Relaxed point defects in CaIn2Se4 (Pnma)

Each is one defect in a periodic cell, named by the atoms that it adds and removes. Nearby atoms may have rearranged, and its site needn't be the most stable one. Unless it was free, the lattice is the bulk crystal's, which may come from another functional.

Ca in place of one Se atom (Ca13In24Se47, charge +2), loosely relaxed in r2SCAN:
84
Lattice="0 -12.0212 0 -12.3004 0 0 0 0 -14.1816" pbc="T T T"
Se -10.766 -1.008 -13.795
Se -10.765 -9.005 -13.743
Se -10.762 -4.999 -13.698
Se -7.307 -9.035 -13.054
Se -7.274 -5.009 -13.097
Se -7.311 -0.979 -13.063
In -1.011 -5.013 -12.851
In -1.006 -9.048 -12.795
In -1.004 -0.98 -12.818
In -5.334 -7.036 -12.598
In -5.33 -2.997 -12.596
In -5.367 -11.029 -12.512
Ca -9.219 -6.99 -11.894
Se -3.617 -5.016 -11.863
Ca -9.196 -3.041 -11.882
Ca -9.433 -11.03 -11.834
Se -3.607 -9.075 -11.767
Se -3.604 -0.968 -11.77
Se -0.403 -11.036 -11.076
Se -0.638 -7.011 -11.106
Se -0.644 -3.016 -11.108
Se -6.838 -11.016 -10.143
Se -6.448 -7.043 -10.128
Se -6.447 -2.959 -10.136
Se -9.788 -8.893 -9.712
Se -9.793 -1.157 -9.69
Se -9.761 -5.033 -9.603
Ca -3.302 -7.006 -9.47
Ca -3.275 -3.032 -9.464
Ca -3.04 -11.039 -9.409
In -11.564 -7.067 -8.759
In -11.555 -3.041 -8.771
In -7.185 -4.994 -8.596
In -11.397 -11.046 -8.549
In -7.404 -9.018 -8.461
In -7.394 -0.984 -8.462
Se -1.155 -5.067 -8.16
Se -1.377 -8.891 -8.143
Se -1.311 -1.186 -8.087
Se -4.618 -4.997 -7.571
Se -4.79 -0.882 -7.55
Se -4.818 -9.103 -7.541
Se -7.755 -6.942 -6.637
Se -7.718 -3.03 -6.63
Se -8.414 -10.992 -6.496
Se -11.1 -7.236 -6.121
Se -11.082 -3.069 -6.142
In -5.201 -6.991 -5.761
In -5.158 -2.994 -5.764
In -4.797 -11.005 -5.657
In -1.127 -8.565 -5.581
In -0.701 -5.026 -5.565
Ca -11.16 -10.868 -5.489
In -0.964 -1.473 -5.534
Se -2.275 -10.993 -4.685
Ca -9.11 -5.004 -4.735
Se -2.678 -6.845 -4.555
Ca -8.535 -1.134 -4.567
Ca -8.523 -8.829 -4.544
Se -2.645 -3.117 -4.55
Se -5.634 -9.043 -3.984
Se -5.76 -4.992 -4.003
Se -5.633 -0.944 -3.992
Se -11.517 -0.9 -3.485
Se -11.619 -9.051 -3.333
Se -11.707 -5.024 -3.181
Se -8.626 -11.004 -2.373
Ca -3.039 -9.008 -2.276
Se -8.622 -6.973 -2.32
Se -8.623 -3.018 -2.345
Ca -3.068 -0.996 -2.278
Ca -3.059 -4.995 -2.192
In -11.277 -11 -1.453
In -6.892 -9.035 -1.451
In -6.895 -5.002 -1.527
In -6.895 -0.955 -1.461
In -11.224 -7.016 -1.392
In -11.208 -3.017 -1.418
Se -4.961 -11.012 -1.001
Se -4.968 -7.031 -1.038
Se -4.972 -2.97 -1.035
Se -1.512 -11.029 -0.606
Se -1.492 -7.044 -0.611
Se -1.478 -2.953 -0.642

Ca in place of one Se atom (Ca13In24Se47, charge +4), relaxed in r2SCAN:
84
Lattice="0 -12.0212 0 -12.3004 0 0 0 0 -14.1816" pbc="T T T"
Se -10.764 -9.001 -13.691
Se -10.763 -1.015 -13.695
Se -10.772 -5.009 -13.628
Se -7.235 -5.008 -13.153
Se -7.253 -9.044 -13.103
Se -7.255 -0.971 -13.103
In -1.004 -9.037 -12.745
In -5.265 -7.055 -12.701
In -0.984 -5.008 -12.724
In -5.268 -2.975 -12.695
In -0.999 -0.982 -12.743
In -5.295 -11.027 -12.599
Ca -9.263 -11.02 -11.958
Ca -9.146 -6.982 -11.969
Ca -9.145 -3.038 -11.971
Se -3.595 -5.015 -11.879
Se -3.599 -9.07 -11.743
Se -3.595 -0.963 -11.743
Se -0.447 -11.021 -10.938
Se -0.683 -7.048 -10.95
Se -0.68 -2.974 -10.949
Se -6.414 -6.948 -10.231
Se -6.416 -3.049 -10.221
Se -6.771 -11.016 -10.129
Se -9.722 -8.868 -9.714
Se -9.726 -1.155 -9.714
Se -9.753 -5.011 -9.631
Ca -3.343 -6.97 -9.469
Ca -3.338 -3.046 -9.469
Ca -2.974 -11.021 -9.306
In -11.038 -11.019 -8.793
In -11.494 -6.976 -8.707
In -11.495 -3.045 -8.703
In -7.178 -8.896 -8.647
In -7.197 -1.099 -8.629
In -7.228 -5.001 -8.547
Se -1.222 -5.009 -8.095
Se -0.86 -9.233 -7.808
Se -0.854 -0.8 -7.803
Se -4.628 -9.097 -7.553
Se -4.669 -5.003 -7.553
Se -4.635 -0.91 -7.55
Se -9.257 -11.026 -6.65
Se -7.733 -7.061 -6.734
Se -7.733 -2.951 -6.725
Se -10.997 -6.922 -6.077
Se -10.986 -3.115 -6.076
In -5.234 -7.023 -5.749
In -5.231 -2.987 -5.747
Ca -11.856 -11.027 -5.57
In -4.684 -11.017 -5.599
In -0.704 -5.02 -5.524
In -0.928 -8.311 -5.362
In -0.906 -1.738 -5.365
Ca -8.863 -8.894 -4.663
Ca -9.057 -5.014 -4.688
Ca -8.857 -1.124 -4.656
Se -2.346 -11.007 -4.457
Se -2.755 -6.822 -4.495
Se -2.756 -3.187 -4.489
Se -5.873 -9.09 -4.121
Se -5.928 -5.006 -4.074
Se -5.861 -0.923 -4.114
Se -11.625 -9.083 -3.365
Se -11.634 -0.937 -3.36
Se -11.76 -5.008 -3.131
Se -8.713 -11.014 -2.378
Ca -3.079 -9.033 -2.272
Se -8.681 -7.011 -2.34
Se -8.681 -2.997 -2.341
Ca -3.078 -0.982 -2.278
Ca -2.991 -5.009 -2.083
In -6.945 -5.003 -1.569
In -6.945 -9.053 -1.541
In -6.945 -0.959 -1.54
In -11.245 -7.007 -1.366
In -11.249 -3.009 -1.366
In -11.273 -11.015 -1.346
Se -4.975 -11.018 -1.071
Se -4.987 -7.044 -1.131
Se -4.985 -2.971 -1.125
Se -1.498 -11.019 -0.504
Se -1.481 -7.078 -0.529
Se -1.485 -2.941 -0.525

Ca in place of one Se atom (Ca13In24Se47, charge -2), relaxed in r2SCAN:
84
Lattice="0 -12.0212 0 -12.3004 0 0 0 0 -14.1816" pbc="T T T"
Se -10.829 -8.972 -13.727
Se -10.761 -4.986 -13.727
Se -10.814 -0.971 -13.717
Se -7.51 -8.846 -13.194
Se -7.377 -5.015 -13.211
Se -7.471 -1.087 -12.959
In -1.063 -8.926 -12.807
In -1.051 -4.995 -12.827
In -1.052 -1.005 -12.793
In -5.438 -6.937 -12.559
In -5.405 -3.161 -12.58
In -5.478 -10.598 -12.478
Ca -9.561 -10.969 -11.929
Ca -9.395 -6.986 -11.798
Ca -9.396 -3.027 -11.824
Se -3.471 -8.806 -11.662
Se -3.584 -5.015 -11.725
Se -3.502 -1.151 -11.637
Se -0.403 -10.972 -11.156
Se -0.318 -6.942 -11.099
Se -0.313 -3.04 -11.139
Ca -5.99 -0.632 -10.411
Se -6.694 -7.156 -10.202
Se -6.736 -3.237 -10.216
Se -9.902 -0.956 -9.616
Se -9.731 -9.048 -9.526
Se -9.738 -4.998 -9.455
Ca -2.892 -10.938 -9.449
Ca -3.098 -6.981 -9.373
Ca -3.005 -3.013 -9.395
In -6.906 -9.799 -9.218
In -11.471 -10.956 -8.671
In -11.407 -7.024 -8.661
In -11.499 -2.976 -8.654
In -7.182 -5.198 -8.398
Se -1.131 -8.947 -8.159
Se -1.14 -4.992 -8.166
Se -1.135 -0.976 -8.175
In -7.58 -0.925 -8.023
Se -4.648 -9.056 -7.665
Se -4.515 -0.918 -7.71
Se -4.61 -4.992 -7.595
Se -7.728 -6.933 -6.451
Se -7.704 -3.076 -6.402
Se -7.772 -10.895 -6.271
Se -11.147 -10.983 -6.039
Se -11.142 -6.982 -6.03
Se -11.114 -2.962 -6.036
In -5.145 -10.998 -5.761
In -5.179 -7.023 -5.746
In -5.112 -2.947 -5.707
In -0.813 -8.998 -5.526
In -0.804 -4.973 -5.548
In -0.79 -0.952 -5.544
Se -2.527 -11.002 -4.687
Ca -9.206 -8.947 -4.74
Se -2.518 -6.979 -4.716
Ca -9.204 -4.996 -4.731
Se -2.514 -2.941 -4.701
Ca -9.067 -0.958 -4.622
Se -5.52 -8.982 -3.952
Se -5.479 -4.975 -3.929
Se -5.608 -0.964 -3.941
Se -11.849 -8.98 -3.107
Se -11.863 -4.955 -3.123
Se -11.776 -0.976 -3.141
Se -8.685 -6.975 -2.484
Ca -2.935 -4.971 -2.358
Se -8.649 -2.953 -2.375
Se -8.691 -10.983 -2.34
Ca -2.981 -8.981 -2.349
Ca -3.066 -0.938 -2.311
In -6.915 -8.97 -1.603
In -6.907 -4.989 -1.63
In -11.329 -10.999 -1.403
In -11.242 -6.963 -1.418
In -11.254 -2.97 -1.402
In -6.925 -0.915 -1.412
Se -5.029 -10.947 -0.986
Se -4.96 -6.976 -1.009
Se -5 -2.923 -0.997
Se -1.533 -6.966 -0.562
Se -1.597 -10.997 -0.517
Se -1.548 -2.959 -0.547

Ca in place of one Se atom (Ca13In24Se47, charge +3, atomic moments summing to 0.6 μB), relaxed in r2SCAN:
84
Lattice="0 -12.0212 0 -12.3004 0 0 0 0 -14.1816" pbc="T T T"
Se -10.777 -0.993 -13.757
Se -10.778 -9.012 -13.744
Se -10.777 -5.006 -13.672
Se -7.276 -9.028 -13.079
Se -7.258 -5.003 -13.112
Se -7.277 -0.986 -13.079
In -1.021 -9.022 -12.815
In -0.99 -5.008 -12.76
In -1.021 -0.991 -12.823
In -5.297 -7.036 -12.602
In -5.293 -2.996 -12.611
In -5.312 -11.028 -12.543
Ca -9.229 -11.021 -11.992
Ca -9.18 -6.971 -11.96
Ca -9.182 -3.045 -11.962
Se -3.587 -5.016 -11.838
Se -3.601 -0.979 -11.752
Se -3.604 -9.055 -11.749
Se -0.566 -11.024 -11.052
Se -0.656 -7.046 -11.015
Se -0.661 -2.968 -11.012
Se -6.757 -11.015 -10.128
Se -6.422 -7.05 -10.139
Se -6.412 -2.972 -10.143
Se -9.746 -8.85 -9.759
Se -9.737 -1.171 -9.755
Se -9.757 -5.015 -9.624
Ca -3.271 -7.012 -9.41
Ca -3.283 -3.023 -9.427
Ca -3.061 -11.019 -9.32
In -11.171 -11.02 -8.985
In -11.526 -6.993 -8.715
In -11.514 -3.033 -8.729
In -7.19 -5.007 -8.599
In -7.336 -9.018 -8.481
In -7.312 -1 -8.496
Se -1.218 -5.013 -8.139
Se -1.076 -9.1 -7.891
Se -1.015 -0.906 -7.851
Se -4.731 -9.109 -7.524
Se -4.642 -5.008 -7.546
Se -4.701 -0.898 -7.531
Se -7.746 -6.997 -6.68
Se -7.72 -2.999 -6.681
Se -8.737 -11.007 -6.649
Se -11.05 -7.01 -6.088
Se -11.009 -3.116 -6.108
Ca -11.62 -11.018 -5.919
In -5.234 -7.006 -5.738
In -5.203 -2.998 -5.747
In -4.681 -11.011 -5.599
In -0.69 -5.056 -5.557
In -1.03 -8.458 -5.367
In -0.905 -1.679 -5.379
Ca -9.074 -5.019 -4.724
Ca -8.727 -8.913 -4.622
Ca -8.685 -1.083 -4.629
Se -2.287 -10.982 -4.519
Se -2.726 -6.807 -4.502
Se -2.717 -3.178 -4.487
Se -5.771 -9.064 -4.041
Se -5.843 -4.997 -4.018
Se -5.742 -0.94 -4.042
Se -11.544 -9.127 -3.458
Se -11.518 -0.874 -3.49
Se -11.724 -5.005 -3.163
Se -8.651 -2.999 -2.35
Se -8.666 -11.012 -2.349
Ca -3.128 -9.021 -2.275
Se -8.656 -6.998 -2.338
Ca -3.111 -0.981 -2.285
Ca -3.064 -5.003 -2.114
In -6.931 -9.04 -1.497
In -6.936 -4.997 -1.535
In -6.927 -0.958 -1.496
In -11.3 -11.007 -1.446
In -11.236 -7.022 -1.418
In -11.221 -3 -1.406
Se -4.988 -2.972 -1.052
Se -4.977 -11.017 -1.016
Se -4.995 -7.03 -1.046
Se -1.521 -11.019 -0.596
Se -1.485 -7.07 -0.592
Se -1.479 -2.941 -0.596

Ca in place of one Se atom (Ca13In24Se47, charge -1, atomic moments summing to 0.6 μB), relaxed in r2SCAN:
84
Lattice="0 -12.0212 0 -12.3004 0 0 0 0 -14.1816" pbc="T T T"
Se -10.824 -8.97 -13.728
Se -10.768 -4.992 -13.728
Se -10.794 -0.966 -13.719
Se -7.511 -8.832 -13.206
Se -7.364 -5.001 -13.187
Se -7.471 -1.082 -12.978
In -1.051 -8.931 -12.817
In -1.049 -4.993 -12.82
In -1.034 -0.998 -12.806
In -5.428 -6.943 -12.568
In -5.409 -3.14 -12.588
In -5.478 -10.58 -12.496
Ca -9.561 -10.955 -11.927
Ca -9.413 -6.988 -11.797
Ca -9.412 -3.031 -11.831
Se -3.455 -8.814 -11.67
Se -3.593 -4.998 -11.72
Se -3.492 -1.15 -11.622
Se -0.378 -10.986 -11.148
Se -0.331 -6.951 -11.103
Se -0.3 -3.014 -11.132
Ca -5.987 -0.637 -10.467
Se -6.692 -7.155 -10.213
Se -6.784 -3.223 -10.187
Se -9.834 -0.956 -9.552
Ca -2.895 -10.927 -9.456
Se -9.724 -9.047 -9.523
Se -9.739 -5.012 -9.456
Ca -3.089 -6.982 -9.38
Ca -2.991 -3.026 -9.393
In -6.891 -9.78 -9.239
In -11.47 -10.942 -8.667
In -11.41 -7.024 -8.659
In -11.504 -2.998 -8.646
In -7.187 -5.221 -8.398
Se -1.124 -8.948 -8.151
Se -1.157 -0.97 -8.153
Se -1.13 -4.996 -8.15
In -7.583 -0.973 -7.983
Se -4.66 -0.929 -7.756
Se -4.636 -9.064 -7.677
Se -4.611 -4.997 -7.599
Se -7.729 -6.936 -6.442
Se -7.698 -3.077 -6.414
Se -7.755 -10.936 -6.33
Se -11.152 -10.994 -6.041
Se -11.144 -6.985 -6.024
Se -11.121 -2.949 -6.04
In -5.128 -10.976 -5.755
In -5.18 -7.023 -5.742
In -5.105 -2.983 -5.682
In -0.813 -8.991 -5.52
In -0.805 -4.979 -5.533
In -0.782 -0.954 -5.525
Ca -9.208 -8.959 -4.751
Se -2.528 -11.002 -4.696
Se -2.524 -6.979 -4.721
Ca -9.216 -4.997 -4.724
Se -2.514 -2.942 -4.706
Ca -9.077 -0.96 -4.614
Se -5.537 -8.98 -3.957
Se -5.599 -0.959 -3.976
Se -5.484 -4.991 -3.922
Se -11.849 -8.983 -3.108
Se -11.867 -4.956 -3.105
Se -11.778 -0.97 -3.121
Se -8.688 -6.96 -2.479
Se -8.683 -10.98 -2.353
Ca -2.978 -8.975 -2.351
Ca -2.929 -4.971 -2.355
Se -8.648 -2.954 -2.374
Ca -3.053 -0.937 -2.316
In -6.926 -8.958 -1.612
In -6.905 -4.977 -1.617
In -11.322 -10.992 -1.397
In -11.248 -6.967 -1.416
In -11.248 -2.966 -1.39
In -6.919 -0.915 -1.437
Se -5.039 -10.942 -0.996
Se -4.967 -6.969 -1.013
Se -4.995 -2.91 -1.006
Se -1.595 -10.996 -0.506
Se -1.536 -6.958 -0.549
Se -1.543 -2.96 -0.522

Ca in place of one In atom (Ca13In23Se48, charge -1), relaxed in r2SCAN:
84
Lattice="0 -12.0212 0 -12.3004 0 0 0 0 -14.1816" pbc="T T T"
Se -10.765 -9.008 -13.662
Se -10.766 -1.014 -13.663
Se -10.758 -5.01 -13.638
Se -7.299 -5.012 -13.153
Se -7.316 -9.01 -13.141
Se -7.318 -1.009 -13.14
In -1.054 -9.03 -12.821
In -1.042 -5.009 -12.789
In -1.056 -0.993 -12.821
In -5.361 -11.026 -12.608
In -5.337 -7.018 -12.621
In -5.337 -3.013 -12.624
Ca -9.321 -11.021 -11.849
Se -3.636 -9.032 -11.769
Ca -9.218 -7.004 -11.832
Se -3.624 -5.017 -11.78
Ca -9.213 -3.018 -11.834
Se -3.637 -0.999 -11.768
Se -0.54 -11.023 -11.15
Se -0.573 -7.024 -11.07
Se -0.58 -2.999 -11.066
Se -6.691 -11.021 -10.216
Se -6.543 -6.994 -10.175
Se -6.539 -3.021 -10.176
Se -9.717 -8.923 -9.612
Se -9.717 -1.094 -9.614
Se -9.773 -5.011 -9.529
Ca -3.091 -11.021 -9.422
Ca -3.192 -7.011 -9.417
Ca -3.198 -3.011 -9.416
Ca -11.511 -11.019 -8.656
In -11.52 -7.04 -8.689
In -11.519 -2.973 -8.691
In -7.226 -9.006 -8.49
In -7.206 -5.009 -8.463
In -7.227 -1.008 -8.487
Se -1.154 -5.008 -8.151
Se -1.231 -8.93 -8.116
Se -1.232 -1.085 -8.116
Se -4.649 -9.038 -7.61
Se -4.611 -5.009 -7.576
Se -4.649 -0.976 -7.612
Se -7.733 -11.019 -6.572
Se -7.681 -7.015 -6.57
Se -7.681 -3.002 -6.573
Se -11.118 -7.005 -6.051
Se -11.118 -3.009 -6.054
Se -11.136 -11.018 -5.878
In -5.146 -11.02 -5.727
In -5.093 -7.026 -5.717
In -5.094 -2.99 -5.718
In -0.769 -9.03 -5.513
In -0.777 -5.004 -5.53
In -0.773 -0.983 -5.511
Ca -9.155 -5.007 -4.762
Se -2.538 -11.016 -4.681
Ca -9.204 -9.028 -4.731
Se -2.51 -7.003 -4.66
Se -2.514 -3.005 -4.66
Ca -9.203 -0.986 -4.733
Se -5.621 -9.02 -3.977
Se -5.635 -5.007 -3.99
Se -5.623 -0.996 -3.978
Se -11.818 -8.977 -3.063
Se -11.771 -5.008 -3.105
Se -11.811 -1.035 -3.063
Se -8.67 -11.014 -2.414
Ca -2.972 -9.017 -2.356
Se -8.666 -7.005 -2.426
Ca -2.994 -5.009 -2.352
Se -8.667 -2.997 -2.427
Ca -2.975 -0.997 -2.357
In -6.931 -9.006 -1.581
In -6.929 -5.002 -1.599
In -6.932 -0.999 -1.58
In -11.26 -11.02 -1.378
In -11.255 -6.998 -1.35
In -11.257 -3.021 -1.352
Se -4.977 -11.018 -1.055
Se -4.965 -7.013 -1.063
Se -4.966 -3.001 -1.065
Se -1.548 -11.022 -0.566
Se -1.54 -6.996 -0.511
Se -1.542 -3.023 -0.515

In in place of one Se atom (Ca12In25Se47, charge +1), loosely relaxed in r2SCAN:
84
Lattice="0 -12.0212 0 -12.3004 0 0 0 0 -14.1816" pbc="T T T"
Se -10.774 -9.015 -13.686
Se -10.781 -5.01 -13.714
Se -10.77 -0.996 -13.685
Se -7.298 -9.008 -13.076
Se -7.275 -5.012 -13.109
Se -7.294 -1.009 -13.076
In -1.031 -8.998 -12.82
In -1.004 -5.006 -12.816
In -1.028 -1.014 -12.817
In -5.317 -7.03 -12.605
In -5.313 -3.022 -12.605
In -5.338 -11.033 -12.543
Ca -9.269 -11.023 -11.904
Ca -9.222 -6.972 -11.922
Ca -9.209 -3.049 -11.92
Se -3.622 -9.046 -11.765
Se -3.605 -5.023 -11.825
Se -3.624 -0.997 -11.769
Se -0.606 -11.019 -11.085
Se -0.635 -7.008 -11.06
Se -0.631 -3.009 -11.06
Se -6.726 -11.016 -10.156
Se -6.442 -7.017 -10.129
Se -6.447 -2.99 -10.135
Se -9.749 -8.875 -9.751
Se -9.747 -1.15 -9.744
Se -9.761 -5.017 -9.585
Ca -3.123 -11.024 -9.36
Ca -3.267 -7.014 -9.419
Ca -3.255 -3.007 -9.424
In -11.456 -11.021 -8.885
In -11.53 -7.049 -8.72
In -11.525 -2.986 -8.719
In -7.34 -8.991 -8.5
In -7.199 -4.999 -8.54
In -7.345 -1.009 -8.492
Se -1.281 -8.931 -8.073
Se -1.113 -5.017 -8.119
Se -1.279 -1.103 -8.067
Se -4.594 -5.002 -7.568
Se -4.766 -9.108 -7.532
Se -4.771 -0.899 -7.531
Se -8.21 -11.01 -6.577
Se -7.704 -6.968 -6.612
Se -7.702 -3.038 -6.605
In -10.969 -11.026 -6.175
Se -11.058 -7.133 -6.09
Se -11.064 -2.905 -6.09
In -5.146 -7.003 -5.739
In -5.138 -3.012 -5.736
In -4.928 -11.017 -5.611
In -0.904 -8.805 -5.468
In -0.75 -5.007 -5.523
In -0.896 -1.203 -5.461
Ca -9.179 -5.003 -4.755
Se -2.452 -11.013 -4.568
Ca -8.777 -8.884 -4.563
Se -2.587 -6.973 -4.601
Se -2.582 -3.034 -4.594
Ca -8.763 -1.121 -4.565
Se -5.754 -9.032 -3.998
Se -5.663 -5.008 -3.983
Se -5.749 -0.984 -3.992
Se -11.582 -9.045 -3.255
Se -11.571 -0.979 -3.251
Se -11.786 -5.014 -3.166
Se -8.638 -11.013 -2.327
Ca -3.089 -9.021 -2.279
Se -8.643 -6.962 -2.348
Ca -3.015 -5.008 -2.283
Se -8.641 -3.037 -2.35
Ca -3.09 -0.994 -2.274
In -6.906 -5.001 -1.552
In -6.93 -9.024 -1.484
In -6.926 -0.983 -1.484
In -11.281 -11.021 -1.399
In -11.273 -7.053 -1.424
In -11.27 -2.97 -1.423
Se -4.977 -7.022 -1.052
Se -4.975 -11.018 -1.013
Se -4.97 -2.997 -1.049
Se -1.526 -11.022 -0.566
Se -1.53 -7.043 -0.574
Se -1.525 -2.974 -0.571

In in place of one Se atom (Ca12In25Se47, charge +3), relaxed in r2SCAN:
84
Lattice="0 -12.0212 0 -12.3004 0 0 0 0 -14.1816" pbc="T T T"
Se -10.787 -9.037 -13.756
Se -10.787 -0.98 -13.759
Se -10.775 -5.008 -13.677
Se -7.325 -9.024 -13.055
Se -7.309 -5.011 -13.08
Se -7.325 -0.994 -13.054
In -1.058 -9.006 -12.887
In -1.062 -1.01 -12.892
In -1.022 -5.011 -12.81
In -5.362 -7.016 -12.567
In -5.361 -3.015 -12.566
In -5.373 -11.025 -12.549
Ca -9.258 -11.023 -11.888
Ca -9.336 -7.013 -11.86
Ca -9.326 -3.01 -11.859
Se -3.639 -9.017 -11.776
Se -3.607 -5.015 -11.787
Se -3.64 -1.017 -11.777
Se -0.664 -11.022 -11.142
Se -0.53 -7.043 -11.107
Se -0.522 -2.977 -11.109
Se -6.693 -7.037 -10.191
Se -6.692 -2.974 -10.192
Se -6.685 -11.018 -10.102
Se -9.784 -5.014 -9.558
Se -9.844 -9.053 -9.524
Ca -3.149 -7.015 -9.457
Ca -3.135 -3.009 -9.46
Se -9.839 -0.974 -9.525
Ca -3.27 -11.021 -9.426
In -11.632 -11.022 -8.862
In -11.522 -6.975 -8.715
In -11.516 -3.047 -8.715
In -7.168 -5.004 -8.547
In -7.288 -8.996 -8.449
In -7.288 -1.012 -8.446
Se -1.195 -5.014 -8.159
Se -1.189 -9.078 -8.083
Se -1.187 -0.942 -8.077
Se -4.609 -5.005 -7.645
Se -4.712 -9.055 -7.542
Se -4.713 -0.957 -7.539
Se -7.708 -6.958 -6.609
Se -7.71 -3.049 -6.606
Se -8.056 -11.014 -6.481
Se -11.127 -7.043 -6.108
Se -11.13 -2.984 -6.11
In -10.946 -11.022 -5.803
In -5.147 -6.975 -5.744
In -5.147 -3.043 -5.744
In -5.017 -11.019 -5.645
In -0.721 -5.008 -5.55
In -0.992 -8.765 -5.48
In -0.99 -1.256 -5.475
Ca -9.176 -5.005 -4.766
Se -2.455 -11.018 -4.629
Se -2.596 -6.928 -4.614
Se -2.598 -3.085 -4.609
Ca -8.592 -8.839 -4.55
Ca -8.573 -1.166 -4.548
Se -5.669 -9.009 -3.971
Se -5.673 -5.008 -3.974
Se -5.66 -1.008 -3.966
Se -11.478 -9.153 -3.48
Se -11.47 -0.867 -3.485
Se -11.743 -5.007 -3.146
Se -8.607 -11.015 -2.355
Ca -3.111 -9.021 -2.29
Se -8.63 -6.968 -2.331
Ca -3.049 -5.011 -2.26
Se -8.629 -3.035 -2.331
Ca -3.11 -0.997 -2.284
In -11.262 -11.022 -1.476
In -6.915 -9.032 -1.456
In -6.89 -5.003 -1.499
In -6.913 -0.979 -1.454
In -11.199 -7.003 -1.395
In -11.199 -3.014 -1.394
Se -4.979 -11.019 -1.001
Se -4.978 -7.022 -1.011
Se -4.975 -2.996 -1.009
Se -1.516 -11.02 -0.654
Se -1.483 -7.057 -0.637
Se -1.486 -2.964 -0.636

In in place of one Se atom (Ca12In25Se47, charge +5), relaxed in r2SCAN:
84
Lattice="0 -12.0212 0 -12.3004 0 0 0 0 -14.1816" pbc="T T T"
Se -10.761 -8.949 -13.597
Se -10.762 -1.065 -13.594
Se -10.772 -5.003 -13.45
Se -7.303 -5.012 -13.096
Se -7.304 -9.027 -13.033
Se -7.307 -0.993 -13.033
In -1.09 -8.942 -12.864
In -1.095 -1.067 -12.87
In -1.073 -5.006 -12.684
In -5.36 -11.026 -12.551
In -5.351 -7.02 -12.596
In -5.353 -3.011 -12.595
Ca -9.173 -11.021 -11.767
Se -3.654 -9.016 -11.798
Se -3.644 -5.017 -11.802
Se -3.656 -1.016 -11.8
Ca -9.18 -6.995 -11.719
Ca -9.168 -3.032 -11.719
Se -0.77 -11.019 -11.205
Se -0.602 -7.039 -11.036
Se -0.612 -2.975 -11.034
Se -6.631 -11.019 -10.071
Se -6.54 -6.997 -10.134
Se -6.534 -3.015 -10.129
Se -9.84 -8.979 -9.556
Se -9.838 -1.047 -9.561
Ca -3.261 -7.005 -9.452
Ca -3.263 -3.021 -9.454
Ca -3.36 -11.023 -9.448
Se -9.79 -5.014 -9.439
In -11.723 -11.026 -9.011
In -11.563 -6.984 -8.627
In -11.565 -3.042 -8.635
In -7.289 -8.959 -8.488
In -7.183 -5.006 -8.466
In -7.296 -1.051 -8.482
Se -1.277 -9.023 -8.215
Se -1.277 -1.003 -8.211
Se -1.196 -5.017 -8.125
Se -4.753 -9.065 -7.492
Se -4.62 -5.008 -7.527
Se -4.756 -0.951 -7.494
Se -7.756 -6.979 -6.595
Se -7.757 -3.035 -6.592
In -10.616 -11.029 -6.508
Se -7.991 -11.018 -6.478
Se -11.215 -7.064 -5.935
Se -11.216 -2.959 -5.949
In -1.176 -8.84 -5.661
In -5.195 -6.993 -5.699
In -5.191 -3.027 -5.702
In -1.159 -1.182 -5.656
In -5.004 -11.022 -5.627
In -0.766 -5.009 -5.513
Ca -9.224 -5.006 -4.736
Se -2.527 -11.018 -4.626
Ca -8.585 -8.863 -4.553
Se -2.605 -6.96 -4.576
Se -2.599 -3.055 -4.575
Ca -8.575 -1.147 -4.548
Se -11.421 -9.78 -4.127
Se -11.421 -0.231 -4.101
Se -5.72 -9.03 -3.935
Se -5.729 -5.008 -3.945
Se -5.711 -0.992 -3.934
Se -11.741 -5.001 -3.051
Se -8.636 -11.011 -2.301
Ca -3.118 -9.014 -2.276
Se -8.707 -7.025 -2.317
Se -8.704 -2.977 -2.31
Ca -3.116 -0.999 -2.274
Ca -3.034 -5.01 -2.249
In -6.923 -5.002 -1.518
In -6.879 -8.998 -1.425
In -6.874 -1.008 -1.424
In -11.135 -6.845 -1.168
In -11.137 -3.161 -1.168
In -10.976 -11.02 -1.036
Se -4.939 -11.019 -0.981
Se -4.975 -7.007 -1.024
Se -4.974 -3.011 -1.023
Se -1.309 -11.019 -0.811
Se -1.442 -7.066 -0.632
Se -1.449 -2.95 -0.629
